Relaxed crystal structures

Ti5GeSi2 (Cmcm), relaxed in r2SCAN:
{"group": "Cmcm", "cell": {"a": 12.973, "b": 7.466, "c": 5.141}, "sites": [["Ti", "8e", 0.3315, 0, 0], ["Ti", "4c", 0, 0.2453, 0.25], ["Ti", "8g", 0.1277, 0.8764, 0.25], ["Ge", "4c", 0, 0.6109, 0.25], ["Si", "8g", 0.3045, 0.6968, 0.25]]}

Ti3GeN (Pm-3m), relaxed in r2SCAN:
{"group": "Pm-3m", "cell": {"a": 4.107}, "sites": [["Ge", "1a", 0, 0, 0], ["N", "1b", 0.5, 0.5, 0.5], ["Ti", "3c", 0, 0.5, 0.5]]}
